Relaxed crystal structures

Tm(OH)2Cl (P21/m), relaxed in vdW-DF-cx:
{"group": "P2_1/m", "cell": {"a": 6.126, "b": 3.513, "c": 6.504, "beta": 105.25}, "sites": [["Tm", "2e", 0.2192, 0.25, 0.392], ["O", "2e", 0.044, 0.25, 0.661], ["O", "2e", 0.6044, 0.25, 0.406], ["H", "2e", 0.1348, 0.25, 0.8099], ["H", "2e", 0.6265, 0.25, 0.2619], ["Cl", "2e", 0.7278, 0.25, 0.927]]}

TmOCl (R-3m), relaxed in vdW-DF-cx:
{"group": "R-3m", "cell": {"a": 3.705, "c": 28.038}, "sites": [["Tm", "6c", 0, 0, 0.1167], ["O", "6c", 0, 0, 0.1963], ["Cl", "6c", 0, 0, 0.3889]]}

TmOI (P4/nmm), relaxed in vdW-DF-cx:
{"group": "P4/nmm", "origin": 2, "cell": {"a": 3.848, "c": 9.076}, "sites": [["Tm", "2c", 0.25, 0.25, 0.1176], ["O", "2a", 0.75, 0.25, 0], ["I", "2c", 0.25, 0.25, 0.6761]]}

TmOBr (P4/nmm), relaxed in vdW-DF-cx:
{"group": "P4/nmm", "origin": 2, "cell": {"a": 3.755, "c": 8.239}, "sites": [["Tm", "2c", 0.25, 0.25, 0.1347], ["O", "2a", 0.75, 0.25, 0], ["Br", "2c", 0.25, 0.25, 0.6681]]}

TmOBr (R-3m), relaxed in vdW-DF-cx:
{"group": "R-3m", "cell": {"a": 3.741, "c": 29.521}, "sites": [["Tm", "6c", 0, 0, 0.1195], ["O", "6c", 0, 0, 0.1951], ["Br", "6c", 0, 0, 0.3883]]}

Tm2PtO2Se2Cl2 (P-3m1), relaxed in vdW-DF-cx:
{"group": "P-3m1", "cell": {"a": 3.705, "c": 15.161}, "sites": [["Tm", "2d", "1/3", "2/3", 0.0923], ["O", "2d", "1/3", "2/3", 0.9451], ["Cl", "2c", 0, 0, 0.2055], ["Pt", "1b", 0, 0, 0.5], ["Se", "2d", "1/3", "2/3", 0.5869]]}

Tm3W2O3S4Cl3 (P3), relaxed in vdW-DF-cx:
{"group": "P3", "cell": {"a": 6.361, "c": 16.211}, "sites": [["Tm", "1a", 0, 0, 0.0876], ["Tm", "1b", "1/3", "2/3", 0.0876], ["Tm", "1c", "2/3", "1/3", 0.0875], ["Tm", "3d", 0.3333, 0, 0.9134], ["O", "1a", 0, 0, 0.949], ["O", "1b", "1/3", "2/3", 0.949], ["O", "1c", "2/3", "1/3", 0.9491], ["O", "3d", 0.3331, -0.0003, 0.0519], ["Cl", "3d", 0.6666, 0.0009, 0.1943], ["Cl", "3d", 0.6666, 0.0008, 0.8066], ["W", "1a", 0, 0, 0.5003], ["W", "3d", 0.5008, 0.0002, 0.5003], ["S", "1c", "2/3", "1/3", 0.4036], ["S", "1c", "2/3", "1/3", 0.5971], ["S", "3d", 0.1656, 0.3334, 0.4038], ["S", "3d", 0.1656, 0.3334, 0.5968]]}

Tm2PtO2S2Cl2 (P-3m1), relaxed in vdW-DF-cx:
{"group": "P-3m1", "cell": {"a": 3.643, "c": 14.828}, "sites": [["Tm", "2d", "1/3", "2/3", 0.096], ["O", "2d", "1/3", "2/3", 0.9437], ["Cl", "2c", 0, 0, 0.2135], ["Pt", "1b", 0, 0, 0.5], ["S", "2d", "1/3", "2/3", 0.5795]]}

TmPtOS2Cl (P-3m1), relaxed in r2SCAN+rVV10:
{"group": "P-3m1", "cell": {"a": 3.617, "c": 19.756}, "sites": [["Tm", "2d", "1/3", "2/3", 0.0725], ["O", "2d", "1/3", "2/3", 0.9576], ["Cl", "2c", 0, 0, 0.1613], ["Pt", "2c", 0, 0, 0.6235], ["S", "2d", "1/3", "2/3", 0.6843], ["S", "2d", "1/3", "2/3", 0.4364]]}

TmPtOS2Cl (P-3m1), relaxed in vdW-DF-cx:
{"group": "P-3m1", "cell": {"a": 3.626, "c": 19.507}, "sites": [["Tm", "2d", "1/3", "2/3", 0.0733], ["O", "2d", "1/3", "2/3", 0.9571], ["Cl", "2c", 0, 0, 0.163], ["Pt", "2c", 0, 0, 0.6183], ["S", "2d", "1/3", "2/3", 0.6797], ["S", "2d", "1/3", "2/3", 0.4419]]}

TmPtOS2Cl (P-3m1), relaxed in vdW-DF-cx:
{"group": "P-3m1", "cell": {"a": 3.63, "c": 37.668}, "sites": [["Cl", "2d", "1/3", "2/3", 0.0401], ["Tm", "2c", 0, 0, 0.0864], ["O", "2d", "1/3", "2/3", 0.8978], ["O", "2c", 0, 0, 0.1465], ["Tm", "2d", "1/3", "2/3", 0.8378], ["Cl", "2d", "1/3", "2/3", 0.2085], ["S", "2d", "1/3", "2/3", 0.7138], ["Pt", "2c", 0, 0, 0.3178], ["S", "2d", "1/3", "2/3", 0.3489], ["S", "2d", "1/3", "2/3", 0.592], ["Pt", "2c", 0, 0, 0.4394], ["S", "2d", "1/3", "2/3", 0.4707]]}
